Relaxed surfaces of WTaAu (P4/nmm)

Miller indices refer to the conventional cell with roughly a = 3.2 Å, c = 9.9 Å. A slab's termination, or an adsorbate's site, needn't be the most stable one. Unless it was free, the lattice is the bulk crystal's, which may come from another functional.

A (001) slab (4 Au, 4 Ta and 4 W atoms), relaxed in PBEsol:
12
Lattice="3.2896 0 0 0 3.2896 0 0 0 31.7563" pbc="T T F"
Au 0.822 0.822 7.415
Ta 2.467 2.467 8.954
W 0.822 0.822 10.524
W 2.467 2.467 12.036
Ta 0.822 0.822 13.589
Au 2.467 2.467 15.099
Au 0.822 0.822 16.657
Ta 2.467 2.467 18.167
W 0.822 0.822 19.72
W 2.467 2.467 21.232
Ta 0.822 0.822 22.802
Au 2.467 2.467 24.341
